Relaxed structures from a DFT study of interstitial O at the coincidence interface of Si-terminated CoSi2(111) with Si-terminated 3C-SiC(111)

They can include metastable forms and reference structures, such as a clean host or a free molecule. Learned potentials proposed many of the starting structures, and made any amorphous part.

A slab (C52Co36OSi124, net moment 12.7 μB), relaxed in r2SCAN with the first 53 atoms held:
213
Lattice="11.2757 0 0 -5.6379 9.765 0 0 0 33.52" pbc="T T F"
Si 0.004 0 13.895
Si 6.061 1.487 14.012
Si 0.769 2.977 14.017
Si 3.901 3.776 14.012
Si 6.963 4.503 14.012
Si -1.332 5.278 14.03
Si 1.738 5.97 14.03
Si -3.438 7.615 14.017
Si -0.395 8.283 14.03
Si 2.681 8.939 14.017
Si 2.999 0.852 14.07
Si 9.044 2.168 14.07
Si 4.882 6.745 14.07
C 9.593 0.386 14.632
C 1.181 1.268 14.632
C -0.994 3.494 14.591
C 2.13 4.197 14.561
C -3.062 5.826 14.561
C 3.115 7.154 14.591
C 6.151 8.112 14.632
C -2.11 8.883 14.591
C 0.944 9.508 14.561
C 4.352 2.074 14.696
C 7.309 2.729 14.696
C 5.264 4.963 14.696
C 0.004 6.51 14.671
Si 5.642 3.255 16.244
Si 0.004 0 16.348
Si -1.45 3.329 16.417
Si 2.08 3.745 16.365
Si -3.429 6.095 16.365
Si 3.485 6.842 16.417
Si -2.024 9.36 16.417
Si 1.361 9.69 16.365
Si 0.004 6.51 16.596
Co 0.56 2.131 16.913
Co 3.724 2.077 16.869
Co 7.621 2.183 16.869
Co 5.58 5.505 16.869
Co -4.067 8.218 16.913
Co 3.518 9.182 16.913
Co -1.726 5.23 17.536
Co 1.977 5.653 17.536
Co -0.24 8.648 17.536
Si 2.005 0.775 17.835
Si 9.608 1.346 17.835
Si 5.312 7.645 17.835
Si 5.624 1.184 17.851
Si 0.259 4.25 17.872
Si 3.857 4.306 17.851
Si 7.444 4.276 17.851
Si -2.081 7.419 17.872
Si 1.834 7.861 17.872
Si 0.004 0 6.5
Si 3.04 0.754 6.5
Si 6.074 1.503 6.508
Si 9.109 2.253 6.5
Si 0.872 3.009 6.5
Si 3.908 3.757 6.508
Si 6.944 4.505 6.508
Si -1.298 5.259 6.495
Si 1.738 6.008 6.495
Si 4.776 6.759 6.5
Si -3.462 7.508 6.5
Si -0.429 8.263 6.495
Si 2.601 9.013 6.5
C 9.542 0.498 7.092
C 1.304 1.256 7.092
C 4.339 2.004 7.105
C 7.377 2.752 7.105
C -0.865 3.507 7.09
C 2.173 4.26 7.101
C 5.21 5.009 7.105
C -3.029 5.756 7.101
C 0.004 6.51 7.09
C 3.039 7.259 7.09
C 6.079 8.011 7.092
C -2.162 8.764 7.09
C 0.868 9.514 7.101
Si 9.54 0.494 8.995
Si 1.302 1.259 8.995
Si 4.335 2.006 9.008
Si 7.377 2.749 9.008
Si -0.866 3.507 8.993
Si 2.172 4.265 9.006
Si 5.213 5.011 9.008
Si -3.024 5.755 9.006
Si 0.004 6.51 8.994
Si 3.039 7.259 8.993
Si 6.083 8.011 8.995
Si -2.162 8.764 8.993
Si 0.865 9.51 9.005
C 4.766 0.251 9.622
C 7.804 0.991 9.616
C -0.442 1.755 9.595
C 2.599 2.515 9.616
C 5.642 3.255 9.615
C 8.681 3.999 9.622
C 0.433 4.761 9.608
C 3.478 5.516 9.622
C 6.522 6.26 9.616
C -1.726 7.013 9.608
C 1.304 7.757 9.608
C 4.345 8.502 9.595
C -3.891 9.273 9.595
Si 4.756 0.255 11.525
Si 7.802 0.972 11.515
Si -0.453 1.754 11.487
Si 2.584 2.526 11.515
Si 5.642 3.255 11.508
Si 8.683 3.988 11.525
Si 0.425 4.761 11.507
Si 3.487 5.523 11.525
Si 6.539 6.268 11.515
Si -1.722 7.02 11.507
Si 1.308 7.75 11.507
Si 4.352 8.493 11.487
Si -3.887 9.284 11.487
C 0.004 0 12.04
C 3.018 0.794 12.144
C 6.059 1.5 12.122
C 9.085 2.214 12.144
C 0.829 3.007 12.112
C 3.913 3.772 12.122
C 6.954 4.494 12.122
C -1.302 5.266 12.13
C 1.734 6.001 12.13
C 4.822 6.758 12.145
C -3.442 7.547 12.112
C -0.421 8.263 12.13
C 2.625 8.976 12.112
Si 0.163 2.139 19.316
Si 3.756 2.135 19.301
Si 7.548 2.18 19.303
Si 5.615 5.441 19.304
Si -3.858 8.553 19.316
Si 3.704 8.826 19.316
Si 1.87 5.357 19.683
Si -1.926 5.461 19.685
Si 0.054 8.699 19.684
Co 1.942 0.958 20.086
Co 5.679 1.132 20.125
Co 9.474 1.196 20.083
Co 3.783 4.276 20.125
Co 7.451 4.345 20.13
Co 1.935 7.574 20.145
Co 5.503 7.601 20.083
Co -0.038 4.291 20.157
Co -1.896 7.652 20.16
Si 7.589 0.056 20.932
Si 1.903 3.157 20.947
Si 7.427 6.538 20.933
Si 5.638 9.761 20.902
Si 3.81 0.042 21.007
Si 5.636 3.25 20.981
Si 9.335 3.274 20.992
Si 3.769 6.442 20.989
Si -0.001 6.505 21.007
Si 1.894 1.052 22.441
Si 9.414 1.101 22.44
Si 5.613 7.59 22.44
Si 5.651 1.096 22.475
Si 0.009 4.322 22.492
Si 3.769 4.316 22.474
Si 7.499 4.334 22.48
Si -1.876 7.611 22.494
Si 1.895 7.589 22.478
Co 7.535 -0.001 23.204
Co 1.896 3.217 23.234
Co 3.756 6.484 23.246
Co 7.509 6.518 23.206
Co -5.634 9.759 23.2
Co 3.778 0.021 23.279
Co 5.633 3.245 23.267
Co 9.388 3.262 23.25
Co 0.009 6.506 23.255
Si -0.004 2.156 24.006
Si 7.521 2.161 24.038
Si -1.883 5.434 24.048
Si 5.641 5.423 24.038
Si -3.757 8.683 24.007
Si 3.759 8.664 24.008
Si 3.775 2.171 24.122
Si 1.876 5.401 24.052
Si 0.017 8.675 24.052
Si 1.879 3.225 25.535
Si -1.876 3.254 25.542
Si -3.756 6.511 25.518
Si 3.758 6.506 25.536
Si 5.6 9.736 25.504
Si 1.891 9.758 25.516
Si 3.753 0.001 25.559
Si 5.621 3.239 25.58
Si 0.011 6.504 25.552
Co 0.013 2.139 26.285
Co 7.524 2.175 26.322
Co -1.888 5.426 26.337
Co 1.881 5.383 26.342
Co 5.662 5.421 26.321
Co -3.772 8.694 26.286
Co -0.004 8.683 26.34
Co 3.744 8.665 26.294
Co 3.783 2.184 26.511
Si 5.737 1.043 26.989
Si 9.395 1.073 26.96
Si -0.023 4.325 26.972
Si 7.536 4.341 26.988
Si 3.788 4.439 26.993
Si -1.887 7.588 26.972
Si 1.876 7.572 27.003
Si 5.633 7.591 26.96
Si 1.768 1.009 27.122
O 2.86 1.651 28.112
